Relaxed structures: Fm-3m LaS(100) on P42/mbc SeO2(100)

7 cells of LaS(100) on 3 of SeO2(100), with [01-3] along [01-1]; the film is strained by +4.4% and −0.5% in the plane and −0.6% along its normal. The learned potential PET-MAD placed the film on the substrate, for up to three pairs of terminations. DFT then relaxed up to 6 Å on each side of the interface, with the rest of the substrate held and the rest of the film rigid, and the same atoms of each slab alone.

The strained slab of Fm-3m LaS(100) alone (28 La and 28 S atoms), relaxed in r2SCAN+rVV10:
56
Lattice="5.0592 8.2437 0 -10.1184 8.2437 0 0 0 22.4" pbc="T T F"
S -1.131 3.916 6.721
S 2.483 6.272 6.722
S -3.3 7.449 6.721
S -9.081 8.627 6.722
S 0.314 9.805 6.722
S -5.468 10.982 6.721
S -1.854 13.338 6.721
La 1.76 3.327 6.961
La -4.023 4.505 6.961
La -0.409 6.86 6.961
La -6.191 8.038 6.961
La 3.205 9.216 6.961
La -2.577 10.394 6.961
La -4.745 13.926 6.961
La -1.131 3.917 9.733
La 2.483 6.271 9.733
La -3.299 7.45 9.733
La -9.081 8.627 9.733
La 0.314 9.804 9.733
La -5.467 10.983 9.732
La -1.854 13.337 9.733
S 1.761 3.327 9.753
S -4.021 4.505 9.753
S -0.408 6.861 9.753
S -6.19 8.038 9.753
S 3.206 9.216 9.753
S -2.576 10.394 9.754
S -4.744 13.927 9.753
S -1.134 3.913 12.646
S 2.48 6.269 12.646
S -3.302 7.446 12.646
S -9.084 8.624 12.646
S 0.312 9.802 12.646
S -5.47 10.979 12.646
S -1.857 13.335 12.646
La 1.762 3.327 12.653
La -4.02 4.504 12.653
La -0.406 6.86 12.653
La -6.188 8.037 12.653
La 3.208 9.215 12.653
La -2.574 10.393 12.653
La -4.742 13.926 12.653
La -1.134 3.91 15.429
La 2.48 6.266 15.429
La -3.302 7.443 15.429
La -9.084 8.621 15.429
La 0.312 9.799 15.429
La -5.47 10.976 15.429
La -1.856 13.332 15.429
S 1.757 3.322 15.672
S -4.025 4.5 15.672
S -0.411 6.855 15.672
S -6.193 8.033 15.672
S 3.203 9.21 15.672
S -2.579 10.388 15.672
S -4.747 13.921 15.672
